Relaxed structures from a DFT study of F on O's site in amorphous In-Ga-Zn oxide (In:Ga:Zn = 5:1:3)

They can include metastable forms and reference structures, such as a clean host or a free molecule. Learned potentials proposed many of the starting structures, and made any amorphous part.

A periodic cell (FGa8In40O95Zn24, charge +1), relaxed in r2SCAN:
168
Lattice="12.8931 0 0 0 12.8931 0 0 0 12.8931" pbc="T T T"
Zn 11.575 6.332 0.02
O 7.648 3.081 0.117
O 4.136 10.009 0.18
O 7.264 10.751 0.224
Zn 9.272 1.915 0.378
O 5.838 7.894 0.372
O 12.018 8.392 0.51
In 1.458 4.778 0.725
In 6.223 1.626 0.859
O 4.234 2.606 0.898
O 3.317 5.814 1
O 9.014 8.489 0.956
O 12.314 2.966 1.06
In 3.821 7.864 1.196
O 8.24 0.646 1.417
O 9.689 5.634 1.476
Zn 0.587 7.728 1.462
Zn 0.993 11.761 1.613
O 6.174 5.38 1.659
O 12.679 5.799 1.705
Zn 7.127 8.872 1.683
In 10.832 9.795 1.726
Zn 4.499 11.202 1.695
O 5.471 12.849 1.833
O 1.207 0.776 1.926
In 7.974 4.274 1.856
Zn 2.822 1.81 2.024
O 9.63 2.914 2.09
In 7.491 11.691 2.147
In 4.39 4.33 2.208
Ga 9.391 7.232 2.297
Ga 12.553 1.66 2.395
O 2.275 3.69 2.359
In 11.188 4.338 2.403
O 2.05 8.087 2.539
O 5.986 10.198 2.595
O 12.587 10.7 2.602
O 2.717 11.199 2.566
O 11.244 0.454 2.774
O 9.286 10.686 2.848
O 6.317 2.784 2.875
O 4.674 7.835 3.127
O 7.848 7.74 3.198
O 10.729 8.063 3.253
In 9.242 1.154 3.356
In 6.216 6.495 3.597
Zn 5.646 0.891 3.719
O 12.441 2.981 3.727
In 1.477 9.808 3.737
O 3.714 1.427 3.761
Zn 1.229 4.058 3.886
O 7.785 5.056 3.869
O 7.361 0.03 3.96
O 4.475 5.286 4.17
O 10.741 5.316 4.256
In 2.914 7.005 4.252
In 11.641 11.904 4.337
In 2.918 12.43 4.276
Zn 9.354 9.327 4.378
In 12.178 6.824 4.493
In 5.196 9.567 4.456
O 1.161 5.819 4.587
O 0.341 8.544 4.826
O 9.032 2.57 4.948
In 7.051 3.29 4.868
O 1.04 11.589 4.898
O 3.139 9.087 4.965
Zn 8.889 6.016 5.106
O 4.632 11.514 5.057
O 9.762 12.836 5.059
O 7.37 9.954 5.168
O 10.805 10.26 5.344
Zn 10.351 3.869 5.536
O 1.691 3.231 5.62
Zn 0.01 2.338 5.693
O 5.938 7.652 5.652
In 7.982 11.864 5.679
O 5.738 1.89 5.805
In 3.618 2.337 5.754
O 12.208 0.553 5.884
O 8.922 7.775 5.946
O 2.893 0.431 6.231
O 6.722 4.705 6.373
O 3.086 6.674 6.399
Ga 7.335 8.621 6.446
In 5.008 5.872 6.514
In 12.205 9.246 6.482
Zn 1.979 5.001 6.599
O 11.821 7.059 6.61
In 10.228 1.072 6.767
O 9.47 5.096 6.803
Zn 2.874 8.61 6.845
O 11.458 2.968 6.876
In 0.965 12.535 6.873
O 3.848 4 6.991
In 4.304 11.846 7.149
O 6.488 12.138 7.19
O 9.143 11.881 7.547
O 12.536 11.049 7.64
O 8.548 2.064 7.719
In 9.933 7.054 7.695
O 1.139 8.686 7.734
O 4.254 9.755 7.693
In 6.483 1.33 7.79
In 7.935 4.332 8.032
Zn 11.843 4.255 8.214
O 0.82 5.123 8.21
O 7.401 9.256 8.162
O 1.076 1.307 8.279
O 10.928 8.827 8.398
O 2.314 11.741 8.356
In 12.888 7.069 8.508
O 4.613 0.604 8.571
O 5.175 5.75 8.63
In 10.65 10.907 8.587
Ga 4.592 3.989 8.689
O 10.928 0.725 8.92
In 7.518 11.298 8.93
O 6.246 3.195 8.963
O 8.309 6.379 8.973
Zn 2.765 0.823 9.104
O 11.158 5.828 9.095
In 1.045 10.242 9.172
Ga 12.561 1.448 9.345
Ga 4.41 9.714 9.489
Zn 7.185 7.88 9.55
O 7.301 0.428 9.682
O 3.25 3.284 9.722
In 9.095 1.492 9.772
O 12.482 3.226 9.929
O 8.739 3.621 10.027
In 1.498 4.418 10.135
O 5.621 11.017 10.214
O 2.578 6.263 10.281
Zn 4.495 6.393 10.306
O 0.307 8.215 10.321
O 5.245 8.229 10.287
O 12.147 10.774 10.318
O 9.374 11.449 10.291
Zn 5.355 0.228 10.441
O 2.77 9.851 10.397
In 9.611 5.521 10.547
O 3.223 0.712 11.053
In 6.867 3.667 11.122
O 7.851 8.932 11.09
O 12.819 0.735 11.156
Ga 1.477 7.216 11.348
In 11.553 9.02 11.418
In 11.101 12.309 11.392
O 5.106 4.79 11.481
O 10.427 7.221 11.544
O 5.722 1.801 11.612
Zn 1.655 0.023 11.718
O 10.252 1.396 11.695
In 3.764 2.729 11.721
O 7.824 5.771 11.788
In 5.962 9.588 11.931
In 12.206 2.712 11.953
O 1.642 3.326 12.033
F 10.834 4.418 12.032
O 0.449 5.794 11.951
Zn 8.755 10.505 11.952
Ga 2.52 10.007 12.208
Zn 8.567 7.528 12.256
O 10.619 10.68 12.639
O 1.322 11.307 12.636
Zn 6.054 6.032 12.714
O 2.073 8.261 12.729

A periodic cell (FGa8In40O95Zn24, charge +1), relaxed in HSE06:
168
Lattice="12.8931 0 0 0 12.8931 0 0 0 12.8931" pbc="T T T"
O 7.631 3.084 0.127
O 4.146 10.016 0.177
O 7.266 10.723 0.249
Zn 9.257 1.91 0.385
O 5.829 7.898 0.378
O 12.033 8.407 0.518
In 1.467 4.781 0.708
In 6.214 1.639 0.866
O 4.232 2.619 0.897
O 12.252 2.947 1.036
O 3.297 5.834 1
O 9.039 8.488 0.957
In 3.821 7.873 1.196
O 8.232 0.645 1.434
O 9.657 5.616 1.511
Zn 0.595 7.706 1.463
O 12.672 5.777 1.65
Zn 1.001 11.762 1.636
O 6.17 5.361 1.659
Zn 7.136 8.892 1.68
In 10.839 9.799 1.733
Zn 4.503 11.204 1.704
O 1.186 0.797 1.848
O 5.477 12.86 1.826
In 7.966 4.257 1.884
Zn 2.815 1.816 2.048
O 9.62 2.911 2.099
In 4.368 4.357 2.18
In 7.488 11.697 2.157
O 2.273 3.701 2.345
Ga 9.388 7.232 2.295
Ga 12.539 1.659 2.37
In 11.175 4.338 2.394
O 2.052 8.108 2.535
O 5.986 10.211 2.617
O 12.58 10.711 2.619
O 2.72 11.207 2.595
O 11.24 0.465 2.809
O 9.281 10.679 2.83
O 6.327 2.771 2.887
O 4.671 7.84 3.12
O 7.833 7.726 3.175
O 10.722 8.056 3.255
In 9.232 1.158 3.368
In 6.203 6.495 3.572
Zn 5.658 0.91 3.705
O 12.455 2.982 3.697
In 1.472 9.806 3.749
O 3.698 1.397 3.777
Zn 1.232 4.069 3.883
O 7.752 5.06 3.88
O 7.366 0.02 3.966
O 4.464 5.302 4.137
In 2.911 7.006 4.24
O 10.75 5.311 4.252
In 2.941 12.401 4.314
Zn 9.365 9.343 4.375
In 11.64 11.919 4.353
O 1.151 5.848 4.527
In 12.171 6.825 4.505
In 5.195 9.55 4.457
O 0.314 8.556 4.821
O 9.001 2.584 4.927
In 7.036 3.294 4.876
O 1.056 11.588 4.908
O 3.132 9.068 4.961
Zn 8.885 6.021 5.089
O 4.627 11.47 5.094
O 9.757 12.86 5.085
O 7.391 9.964 5.174
O 10.818 10.276 5.338
Zn 10.322 3.866 5.539
O 1.692 3.235 5.614
Zn 12.887 2.344 5.662
O 5.938 7.662 5.652
In 7.988 11.871 5.686
O 5.727 1.897 5.814
In 3.608 2.317 5.765
O 12.219 0.547 5.894
O 8.918 7.772 5.947
O 2.904 0.417 6.253
O 6.695 4.689 6.383
O 3.09 6.655 6.378
Ga 7.342 8.629 6.44
In 5.009 5.875 6.506
In 12.198 9.245 6.479
Zn 2.005 4.977 6.632
O 11.823 7.05 6.606
In 10.244 1.067 6.79
O 9.437 5.095 6.793
Zn 2.872 8.597 6.845
O 11.453 2.972 6.863
In 0.964 12.52 6.879
O 3.846 3.981 6.993
In 4.32 11.833 7.165
O 6.503 12.153 7.192
O 12.53 11.037 7.645
O 9.155 11.859 7.553
O 8.549 2.061 7.714
In 9.932 7.035 7.672
O 1.128 8.676 7.736
O 4.241 9.756 7.714
In 6.483 1.333 7.789
In 7.916 4.343 8.031
Zn 11.872 4.244 8.22
O 0.826 5.139 8.233
O 7.399 9.272 8.153
O 1.074 1.264 8.299
O 2.304 11.715 8.35
O 10.926 8.812 8.355
In 12.866 7.074 8.507
O 4.624 0.578 8.584
O 5.172 5.746 8.608
In 10.645 10.87 8.585
Ga 4.597 3.988 8.685
O 10.918 0.758 8.925
In 7.53 11.309 8.92
O 6.245 3.189 8.959
O 8.314 6.388 8.961
Zn 2.761 0.74 9.118
O 11.146 5.821 9.075
In 1.04 10.227 9.165
Ga 12.564 1.441 9.354
Zn 7.2 7.907 9.545
Ga 4.412 9.716 9.504
O 7.322 0.431 9.676
In 9.089 1.523 9.761
O 3.268 3.33 9.754
O 12.507 3.217 9.934
O 8.716 3.637 10.022
In 1.513 4.44 10.156
O 5.636 11.01 10.223
O 2.596 6.276 10.273
Zn 4.513 6.39 10.294
O 0.306 8.215 10.316
O 5.251 8.237 10.294
O 12.143 10.764 10.316
O 9.377 11.416 10.284
Zn 5.387 0.228 10.44
O 2.766 9.858 10.399
In 9.604 5.538 10.528
O 3.186 0.718 11.068
In 6.863 3.667 11.132
O 7.851 8.927 11.104
O 12.786 0.731 11.165
Ga 1.504 7.238 11.329
In 11.584 9.035 11.447
In 11.072 12.304 11.367
O 5.147 4.819 11.48
O 10.459 7.233 11.524
O 5.714 1.802 11.619
O 10.223 1.386 11.683
In 3.753 2.703 11.72
Zn 1.621 0.05 11.776
O 7.86 5.783 11.785
In 12.187 2.707 11.941
O 0.49 5.804 11.923
In 5.969 9.579 11.936
O 1.641 3.334 12.038
F 10.845 4.432 11.992
Zn 8.759 10.491 11.968
Ga 2.533 10.017 12.209
Zn 8.608 7.535 12.254
O 10.63 10.688 12.638
Zn 6.101 6.042 12.722
O 2.09 8.269 12.719
O 1.344 11.306 12.658
Zn 11.618 6.331 12.861

A periodic cell (Ga8In40O96Zn24), relaxed in r2SCAN:
168
Lattice="12.8931 0 0 0 12.8931 0 0 0 12.8931" pbc="T T T"
O 7.617 3.106 0.135
O 4.147 10.05 0.165
O 7.263 10.758 0.223
Zn 9.236 1.949 0.371
O 5.817 7.906 0.374
O 12.018 8.392 0.504
In 1.455 4.746 0.703
In 6.22 1.631 0.868
O 4.257 2.621 0.916
O 8.999 8.49 0.944
O 12.384 2.952 1.046
O 3.298 5.834 0.999
In 3.803 7.881 1.19
O 8.237 0.649 1.416
Zn 0.569 7.685 1.444
O 9.591 5.625 1.552
Zn 1.001 11.768 1.609
O 6.161 5.391 1.673
O 12.691 5.79 1.659
Zn 7.118 8.88 1.669
In 10.841 9.782 1.721
Zn 4.504 11.211 1.698
O 5.475 12.856 1.846
In 7.952 4.259 1.903
O 1.238 0.763 2.028
Zn 2.838 1.826 2.026
O 9.639 2.903 2.082
In 7.497 11.693 2.146
In 4.368 4.366 2.199
In 11.181 4.355 2.316
Ga 9.368 7.247 2.299
Ga 12.565 1.671 2.396
O 2.282 3.698 2.368
O 2.029 8.085 2.528
O 5.987 10.207 2.599
O 12.59 10.707 2.595
O 2.721 11.187 2.564
O 11.255 0.459 2.774
O 9.294 10.69 2.84
O 6.372 2.773 2.896
O 4.665 7.851 3.122
O 7.833 7.775 3.209
O 10.716 8.072 3.25
In 9.251 1.155 3.351
In 6.21 6.514 3.599
Zn 5.662 0.889 3.735
O 12.428 2.995 3.723
In 1.469 9.806 3.727
O 3.734 1.433 3.762
Zn 1.206 4.073 3.875
O 7.759 5.072 3.906
O 7.374 0.021 3.966
O 4.467 5.303 4.17
O 10.749 5.318 4.22
In 2.909 7.01 4.244
In 11.649 11.907 4.331
In 2.897 12.447 4.259
Zn 9.346 9.333 4.371
In 12.17 6.827 4.488
In 5.192 9.577 4.457
O 1.158 5.831 4.581
O 0.322 8.555 4.819
O 9.051 2.574 4.943
In 7.069 3.287 4.895
O 1.036 11.585 4.897
O 3.132 9.088 4.959
O 4.612 11.521 5.048
Zn 8.911 6.024 5.098
O 9.771 12.842 5.065
O 7.368 9.956 5.177
O 10.799 10.269 5.334
Zn 10.376 3.885 5.507
O 1.692 3.24 5.609
Zn 0.011 2.344 5.667
In 3.618 2.343 5.742
O 5.939 7.654 5.651
In 7.995 11.864 5.689
O 5.738 1.88 5.802
O 12.217 0.56 5.877
O 8.931 7.775 5.956
O 2.879 0.443 6.22
O 6.71 4.682 6.402
O 3.091 6.678 6.393
Ga 7.341 8.616 6.448
In 5.013 5.875 6.51
In 12.186 9.246 6.482
Zn 1.988 5.002 6.599
O 11.822 7.053 6.603
In 10.242 1.098 6.758
O 9.469 5.089 6.788
Zn 2.872 8.61 6.84
O 11.468 2.982 6.858
In 0.962 12.537 6.876
O 3.853 4.006 6.974
In 4.288 11.844 7.142
O 6.478 12.125 7.183
O 12.532 11.053 7.638
O 9.133 11.864 7.557
O 8.538 2.043 7.7
In 9.941 7.036 7.712
O 1.135 8.689 7.717
O 4.263 9.744 7.683
In 6.473 1.32 7.786
In 7.944 4.336 8.047
Zn 11.88 4.252 8.212
O 0.848 5.128 8.21
O 7.396 9.232 8.17
O 1.067 1.275 8.31
O 2.323 11.725 8.333
O 10.928 8.841 8.369
In 0.008 7.066 8.503
O 4.603 0.596 8.566
O 5.199 5.742 8.623
In 10.654 10.916 8.601
Ga 4.598 3.985 8.673
O 10.929 0.743 8.913
In 7.507 11.276 8.927
O 6.24 3.179 8.96
O 8.345 6.35 8.998
Zn 2.768 0.841 9.115
O 11.183 5.83 9.076
In 1.046 10.239 9.164
Ga 12.561 1.46 9.383
Ga 4.418 9.7 9.479
Zn 7.217 7.848 9.568
O 7.278 0.404 9.67
O 3.256 3.28 9.695
In 9.068 1.462 9.752
O 12.51 3.243 9.91
O 8.718 3.586 10.009
In 1.516 4.439 10.163
O 2.614 6.305 10.22
O 5.616 11.012 10.206
Zn 4.527 6.384 10.305
O 0.333 8.244 10.303
O 5.259 8.225 10.284
O 12.156 10.798 10.324
O 9.376 11.46 10.296
Zn 5.344 0.227 10.442
O 2.779 9.855 10.388
In 9.678 5.448 10.604
O 3.225 0.718 11.062
In 6.875 3.685 11.123
O 7.847 8.948 11.087
O 12.761 0.799 11.208
Ga 1.542 7.263 11.312
In 11.578 9.037 11.427
In 11.095 12.322 11.409
O 5.102 4.787 11.49
O 10.428 7.292 11.475
O 5.732 1.797 11.613
Zn 1.611 0.128 11.733
O 10.169 1.376 11.679
In 3.793 2.753 11.714
O 7.787 5.798 11.747
In 11.95 2.834 11.93
O 0.545 5.818 11.895
In 5.963 9.592 11.924
O 1.748 3.355 12.029
Zn 8.763 10.501 11.958
O 10.793 4.514 12.117
Zn 8.602 7.524 12.226
Ga 2.531 10.06 12.196
O 1.342 11.368 12.627
Zn 6.072 6.042 12.725
O 2.089 8.307 12.714
O 10.621 10.697 12.651
Zn 11.606 6.216 12.75
